Relaxed structures from a DFT study of NH2 adsorbed on Ir(111) precovered with 7.8 O per nm²

They can include metastable forms and reference structures, such as a clean host or a free molecule. Learned potentials proposed many of the starting structures, and made any amorphous part.

A slab (H2Ir96NO8), relaxed in rev-vdW-DF2 with the first 64 atoms held:
107
Lattice="10.9144 0 0 -5.4572 9.4522 0 0 0 27.5" pbc="T T F"
Ir 1.364 0.788 6
Ir 4.093 0.788 6
Ir 6.822 0.788 6
Ir 9.55 0.788 6
Ir 0 3.151 6
Ir 2.729 3.151 6
Ir 5.457 3.151 6
Ir 8.186 3.151 6
Ir -1.364 5.514 6
Ir 1.364 5.514 6
Ir 4.093 5.514 6
Ir 6.822 5.514 6
Ir -2.729 7.877 6
Ir 0 7.877 6
Ir 2.729 7.877 6
Ir 5.457 7.877 6
Ir 0 0 8.228
Ir 2.729 0 8.228
Ir 5.457 0 8.228
Ir 8.186 0 8.228
Ir -1.364 2.363 8.228
Ir 1.364 2.363 8.228
Ir 4.093 2.363 8.228
Ir 6.822 2.363 8.228
Ir -2.729 4.726 8.228
Ir 0 4.726 8.228
Ir 2.729 4.726 8.228
Ir 5.457 4.726 8.228
Ir -4.093 7.089 8.228
Ir -1.364 7.089 8.228
Ir 1.364 7.089 8.228
Ir 4.093 7.089 8.228
Ir 0 1.575 10.456
Ir 2.729 1.575 10.456
Ir 5.457 1.575 10.456
Ir 8.186 1.575 10.456
Ir -1.364 3.938 10.456
Ir 1.364 3.938 10.456
Ir 4.093 3.938 10.456
Ir 6.822 3.938 10.456
Ir -2.729 6.301 10.456
Ir 0 6.301 10.456
Ir 2.729 6.301 10.456
Ir 5.457 6.301 10.456
Ir -4.093 8.665 10.456
Ir -1.364 8.665 10.456
Ir 1.364 8.665 10.456
Ir 4.093 8.665 10.456
Ir 1.364 0.788 12.684
Ir 4.093 0.788 12.684
Ir 6.822 0.788 12.684
Ir 9.55 0.788 12.684
Ir 0 3.151 12.684
Ir 2.729 3.151 12.684
Ir 5.457 3.151 12.684
Ir 8.186 3.151 12.684
Ir -1.364 5.514 12.684
Ir 1.364 5.514 12.684
Ir 4.093 5.514 12.684
Ir 6.822 5.514 12.684
Ir -2.729 7.877 12.684
Ir 0 7.877 12.684
Ir 2.729 7.877 12.684
Ir 5.457 7.877 12.684
Ir 5.476 0.007 14.919
Ir -1.345 2.353 14.88
Ir 1.37 2.363 14.933
Ir 4.076 2.373 14.929
Ir 6.828 2.362 14.919
Ir 0 4.743 14.902
Ir 2.746 4.732 14.924
Ir 5.457 4.727 14.863
Ir 8.173 4.712 14.881
Ir -4.098 7.104 14.914
Ir -1.347 7.078 14.929
Ir 1.38 7.079 14.903
Ir 4.116 7.1 14.904
Ir -2.701 9.442 14.905
Ir 2.713 9.445 14.897
Ir 5.451 9.44 14.892
Ir -1.385 3.919 17.028
Ir 5.561 1.575 17.149
Ir 8.197 1.6 17.104
Ir 1.333 3.951 17.131
Ir -2.732 6.289 17.076
Ir 2.757 6.292 17.094
Ir -1.385 8.542 17.149
Ir -4.079 8.656 17.116
Ir 0.006 1.629 17.177
Ir 2.674 1.631 17.168
Ir 4.076 3.916 17.197
Ir 6.887 3.918 17.203
Ir 5.507 6.364 17.22
Ir 1.361 8.694 17.162
Ir 4.141 8.669 17.184
Ir -0.035 6.177 17.279
O 4.103 0.761 18.325
O 9.516 0.864 18.448
O 2.722 7.862 18.427
O 1.355 0.749 18.463
O 5.487 3.125 18.466
O 4.082 5.514 18.453
O 6.927 5.532 18.476
O -0.014 7.837 18.471
N 0.729 4.986 18.837
H 0.021 4.538 19.427
H 1.433 5.453 19.419

A slab (H2Ir96NO8), relaxed in rev-vdW-DF2 with the first 64 atoms held:
107
Lattice="10.9144 0 0 -5.4572 9.4522 0 0 0 27.5" pbc="T T F"
Ir 1.364 0.788 6
Ir 4.093 0.788 6
Ir 6.822 0.788 6
Ir 9.55 0.788 6
Ir 0 3.151 6
Ir 2.729 3.151 6
Ir 5.457 3.151 6
Ir 8.186 3.151 6
Ir -1.364 5.514 6
Ir 1.364 5.514 6
Ir 4.093 5.514 6
Ir 6.822 5.514 6
Ir -2.729 7.877 6
Ir 0 7.877 6
Ir 2.729 7.877 6
Ir 5.457 7.877 6
Ir 0 0 8.228
Ir 2.729 0 8.228
Ir 5.457 0 8.228
Ir 8.186 0 8.228
Ir -1.364 2.363 8.228
Ir 1.364 2.363 8.228
Ir 4.093 2.363 8.228
Ir 6.822 2.363 8.228
Ir -2.729 4.726 8.228
Ir 0 4.726 8.228
Ir 2.729 4.726 8.228
Ir 5.457 4.726 8.228
Ir -4.093 7.089 8.228
Ir -1.364 7.089 8.228
Ir 1.364 7.089 8.228
Ir 4.093 7.089 8.228
Ir 0 1.575 10.456
Ir 2.729 1.575 10.456
Ir 5.457 1.575 10.456
Ir 8.186 1.575 10.456
Ir -1.364 3.938 10.456
Ir 1.364 3.938 10.456
Ir 4.093 3.938 10.456
Ir 6.822 3.938 10.456
Ir -2.729 6.301 10.456
Ir 0 6.301 10.456
Ir 2.729 6.301 10.456
Ir 5.457 6.301 10.456
Ir -4.093 8.665 10.456
Ir -1.364 8.665 10.456
Ir 1.364 8.665 10.456
Ir 4.093 8.665 10.456
Ir 1.364 0.788 12.684
Ir 4.093 0.788 12.684
Ir 6.822 0.788 12.684
Ir 9.55 0.788 12.684
Ir 0 3.151 12.684
Ir 2.729 3.151 12.684
Ir 5.457 3.151 12.684
Ir 8.186 3.151 12.684
Ir -1.364 5.514 12.684
Ir 1.364 5.514 12.684
Ir 4.093 5.514 12.684
Ir 6.822 5.514 12.684
Ir -2.729 7.877 12.684
Ir 0 7.877 12.684
Ir 2.729 7.877 12.684
Ir 5.457 7.877 12.684
Ir 8.172 0.012 14.925
Ir -1.34 2.35 14.885
Ir 1.376 2.36 14.94
Ir 4.078 2.376 14.921
Ir 6.827 2.364 14.932
Ir -2.722 4.734 14.851
Ir -0.02 4.733 14.929
Ir 2.724 4.735 14.897
Ir 5.478 4.71 14.891
Ir -4.093 7.103 14.915
Ir 1.374 7.082 14.898
Ir 4.117 7.091 14.895
Ir -2.702 9.438 14.898
Ir 0.021 9.441 14.895
Ir 5.449 9.441 14.892
Ir -1.342 7.088 14.964
Ir 5.456 1.609 17.108
Ir -1.393 3.906 17.066
Ir 1.33 3.946 17.135
Ir 4.084 3.925 17.105
Ir -2.737 6.323 17.107
Ir 2.739 6.281 17.086
Ir -4.081 8.646 17.118
Ir 0.052 1.598 17.164
Ir 2.736 1.649 17.191
Ir 8.106 1.579 17.181
Ir 6.799 3.914 17.2
Ir 5.487 6.344 17.18
Ir -1.391 8.631 17.174
Ir 4.129 8.613 17.155
Ir 1.364 8.694 17.169
Ir -0.059 6.148 17.285
O 4.138 0.836 18.442
O 9.548 0.796 18.384
O 4.077 5.432 18.442
O -0.014 7.835 18.435
O 2.724 7.838 18.442
O 1.391 0.736 18.457
O 8.238 3.181 18.475
O 6.872 5.541 18.457
N 0.731 4.978 18.852
H 0.035 4.52 19.449
H 1.439 5.45 19.425

A slab (H2Ir96NO8), relaxed in rev-vdW-DF2 with the first 64 atoms held:
107
Lattice="10.9144 0 0 -5.4572 9.4522 0 0 0 27.5" pbc="T T F"
Ir 1.364 0.788 6
Ir 4.093 0.788 6
Ir 6.822 0.788 6
Ir 9.55 0.788 6
Ir 0 3.151 6
Ir 2.729 3.151 6
Ir 5.457 3.151 6
Ir 8.186 3.151 6
Ir -1.364 5.514 6
Ir 1.364 5.514 6
Ir 4.093 5.514 6
Ir 6.822 5.514 6
Ir -2.729 7.877 6
Ir 0 7.877 6
Ir 2.729 7.877 6
Ir 5.457 7.877 6
Ir 0 0 8.228
Ir 2.729 0 8.228
Ir 5.457 0 8.228
Ir 8.186 0 8.228
Ir -1.364 2.363 8.228
Ir 1.364 2.363 8.228
Ir 4.093 2.363 8.228
Ir 6.822 2.363 8.228
Ir -2.729 4.726 8.228
Ir 0 4.726 8.228
Ir 2.729 4.726 8.228
Ir 5.457 4.726 8.228
Ir -4.093 7.089 8.228
Ir -1.364 7.089 8.228
Ir 1.364 7.089 8.228
Ir 4.093 7.089 8.228
Ir 0 1.575 10.456
Ir 2.729 1.575 10.456
Ir 5.457 1.575 10.456
Ir 8.186 1.575 10.456
Ir -1.364 3.938 10.456
Ir 1.364 3.938 10.456
Ir 4.093 3.938 10.456
Ir 6.822 3.938 10.456
Ir -2.729 6.301 10.456
Ir 0 6.301 10.456
Ir 2.729 6.301 10.456
Ir 5.457 6.301 10.456
Ir -4.093 8.665 10.456
Ir -1.364 8.665 10.456
Ir 1.364 8.665 10.456
Ir 4.093 8.665 10.456
Ir 1.364 0.788 12.684
Ir 4.093 0.788 12.684
Ir 6.822 0.788 12.684
Ir 9.55 0.788 12.684
Ir 0 3.151 12.684
Ir 2.729 3.151 12.684
Ir 5.457 3.151 12.684
Ir 8.186 3.151 12.684
Ir -1.364 5.514 12.684
Ir 1.364 5.514 12.684
Ir 4.093 5.514 12.684
Ir 6.822 5.514 12.684
Ir -2.729 7.877 12.684
Ir 0 7.877 12.684
Ir 2.729 7.877 12.684
Ir 5.457 7.877 12.684
Ir 2.731 0.013 14.906
Ir 5.456 0.003 14.94
Ir 8.179 0.005 14.852
Ir 1.346 2.345 14.878
Ir 6.822 2.346 14.933
Ir -1.375 2.386 14.892
Ir 4.103 2.371 14.894
Ir -2.725 4.732 14.924
Ir 0.021 4.719 14.892
Ir 2.738 4.726 14.939
Ir 5.453 4.718 14.896
Ir -1.365 7.115 14.904
Ir 1.358 7.061 14.9
Ir 4.101 7.107 14.891
Ir 6.822 7.071 14.91
Ir 5.449 9.447 14.924
Ir 2.696 1.567 17.057
Ir 8.215 1.567 17.106
Ir 6.885 3.933 17.108
Ir 0.021 6.294 17.125
Ir 5.487 6.314 17.119
Ir 1.378 8.619 17.061
Ir -4.119 8.66 17.103
Ir 0.023 1.491 17.176
Ir -1.417 3.944 17.162
Ir 4.121 3.889 17.22
Ir 1.413 3.963 17.184
Ir -2.777 6.265 17.182
Ir 2.674 6.294 17.176
Ir 4.126 8.649 17.195
Ir 5.54 1.445 17.265
Ir -1.294 8.7 17.253
O -0.003 3.135 18.378
O 5.6 3.127 18.43
O 4.16 5.58 18.43
O -2.785 7.888 18.425
O 9.505 0.799 18.478
O 2.729 3.011 18.484
O -1.318 5.553 18.456
O 2.678 7.893 18.456
N 4.83 0.348 18.886
H 4.107 0.803 19.457
H 0.078 9.357 19.483

A slab (H2Ir96NO8), relaxed in rev-vdW-DF2 with the first 64 atoms held:
107
Lattice="10.9144 0 0 -5.4572 9.4522 0 0 0 27.5" pbc="T T F"
Ir 1.364 0.788 6
Ir 4.093 0.788 6
Ir 6.822 0.788 6
Ir 9.55 0.788 6
Ir 0 3.151 6
Ir 2.729 3.151 6
Ir 5.457 3.151 6
Ir 8.186 3.151 6
Ir -1.364 5.514 6
Ir 1.364 5.514 6
Ir 4.093 5.514 6
Ir 6.822 5.514 6
Ir -2.729 7.877 6
Ir 0 7.877 6
Ir 2.729 7.877 6
Ir 5.457 7.877 6
Ir 0 0 8.228
Ir 2.729 0 8.228
Ir 5.457 0 8.228
Ir 8.186 0 8.228
Ir -1.364 2.363 8.228
Ir 1.364 2.363 8.228
Ir 4.093 2.363 8.228
Ir 6.822 2.363 8.228
Ir -2.729 4.726 8.228
Ir 0 4.726 8.228
Ir 2.729 4.726 8.228
Ir 5.457 4.726 8.228
Ir -4.093 7.089 8.228
Ir -1.364 7.089 8.228
Ir 1.364 7.089 8.228
Ir 4.093 7.089 8.228
Ir 0 1.575 10.456
Ir 2.729 1.575 10.456
Ir 5.457 1.575 10.456
Ir 8.186 1.575 10.456
Ir -1.364 3.938 10.456
Ir 1.364 3.938 10.456
Ir 4.093 3.938 10.456
Ir 6.822 3.938 10.456
Ir -2.729 6.301 10.456
Ir 0 6.301 10.456
Ir 2.729 6.301 10.456
Ir 5.457 6.301 10.456
Ir -4.093 8.665 10.456
Ir -1.364 8.665 10.456
Ir 1.364 8.665 10.456
Ir 4.093 8.665 10.456
Ir 1.364 0.788 12.684
Ir 4.093 0.788 12.684
Ir 6.822 0.788 12.684
Ir 9.55 0.788 12.684
Ir 0 3.151 12.684
Ir 2.729 3.151 12.684
Ir 5.457 3.151 12.684
Ir 8.186 3.151 12.684
Ir -1.364 5.514 12.684
Ir 1.364 5.514 12.684
Ir 4.093 5.514 12.684
Ir 6.822 5.514 12.684
Ir -2.729 7.877 12.684
Ir 0 7.877 12.684
Ir 2.729 7.877 12.684
Ir 5.457 7.877 12.684
Ir 8.17 0.011 14.913
Ir -1.35 2.353 14.85
Ir 1.368 2.375 14.904
Ir 4.074 2.367 14.925
Ir 6.828 2.374 14.908
Ir -0.01 4.74 14.922
Ir 2.742 4.728 14.923
Ir 5.46 4.723 14.858
Ir 8.176 4.731 14.917
Ir -4.097 7.102 14.937
Ir -1.355 7.067 14.937
Ir 1.375 7.075 14.91
Ir 4.113 7.084 14.874
Ir -5.444 9.447 14.919
Ir -2.702 9.445 14.899
Ir 0.011 9.442 14.922
Ir -1.389 3.878 17.049
Ir 2.711 1.579 17.11
Ir 5.446 1.552 17.092
Ir 8.219 1.582 17.092
Ir 1.351 3.951 17.12
Ir 2.759 6.305 17.104
Ir 4.106 8.663 17.09
Ir -0.035 1.581 17.175
Ir 4.036 3.865 17.221
Ir 6.811 3.899 17.178
Ir -2.696 6.229 17.162
Ir 5.475 6.328 17.213
Ir -4.165 8.692 17.179
Ir -1.307 8.707 17.16
Ir 1.386 8.745 17.174
Ir -0.001 6.166 17.268
O -2.715 7.888 18.369
O 0.038 7.867 18.445
O 2.772 7.935 18.434
O 1.384 0.854 18.482
O 9.517 2.417 18.51
O 5.452 3.037 18.466
O 4.059 5.486 18.456
O 6.869 5.472 18.475
N 0.732 4.953 18.839
H 0.013 4.497 19.411
H 1.439 5.395 19.436
